Relaxed point defects in Ti5Si2Sb (I4/mcm)

Each is one defect in a periodic cell, named by the atoms that it adds and removes. Nearby atoms may have rearranged, and its site needn't be the most stable one. Unless it was free, the lattice is the bulk crystal's, which may come from another functional.

One interstitial Co atom (CoSb8Si16Ti40), relaxed in PBEsol with the lattice free:
65
Lattice="6.6098 6.6098 -0.017 6.569 -6.569 0 -6.5744 -0.0054 -11.9811" pbc="T T T"
Si 2.436 -0.851 -11.974
Si 4.185 0.899 -11.964
Si 0.879 -4.098 -11.888
Si -0.812 -2.408 -11.888
Ti 6.607 0.063 -11.918
Si -2.401 0.882 -11.869
Si 0.947 2.458 -11.926
Ti 3.349 3.321 -11.918
Si -0.825 4.23 -11.926
Si -4.176 -0.893 -11.85
Ti -1.021 2.262 -10.251
Ti -1.077 -4.363 -10.228
Ti 1.127 -2.159 -10.231
Ti -2.182 -1.067 -10.235
Ti 4.382 -1.035 -10.245
Ti -4.35 1.101 -10.235
Ti 2.251 1.096 -10.245
Ti 1.093 4.376 -10.188
Sb 3.325 -3.255 -8.965
Sb 0.031 0.039 -8.965
Sb 6.611 0.055 -8.954
Sb 3.341 3.325 -8.954
Ti 1.121 -4.327 -7.683
Ti -1.04 -2.165 -7.683
Ti 5.543 -2.184 -7.694
Ti 2.236 -1.05 -7.687
Ti -2.189 1.094 -7.681
Ti 4.4 1.114 -7.669
Ti 1.102 2.257 -7.694
Ti 2.25 5.533 -7.675
Si 5.795 2.509 -6.051
Si 2.431 -5.691 -5.982
Si 5.723 -4.132 -5.986
Ti 3.309 -3.264 -5.968
Si 0.909 -2.377 -5.962
Si 7.471 -2.384 -5.974
Si -2.405 -0.855 -5.982
Si 4.189 -0.855 -5.988
Ti 0.022 0.023 -5.968
Ti 6.615 0.044 -5.986
Si 2.431 0.903 -5.988
Ti 3.331 3.329 -5.986
Ti 4.461 1.175 -4.444
Ti 4.372 -5.483 -4.288
Ti 5.531 -2.225 -4.267
Ti 8.828 -1.027 -4.291
Ti 1.061 2.245 -4.267
Ti 7.702 2.247 -4.305
Ti 5.534 4.416 -4.305
Ti 2.273 -1.013 -4.247
Sb 3.287 -3.307 -2.999
Sb -0.02 0 -2.999
Sb 6.6 0.019 -3
Sb 3.306 3.314 -3
Co 4.236 0.95 -2.135
Ti 5.803 2.517 -1.824
Ti 7.648 -2.207 -1.697
Ti 10.968 -1.047 -1.698
Ti 8.809 1.113 -1.698
Ti 5.511 -4.345 -1.643
Ti 4.355 -1.258 -1.581
Ti 2.028 1.069 -1.581
Ti 7.731 4.445 -1.65
Ti 6.584 0.053 -0.036
Ti 3.339 3.298 -0.036
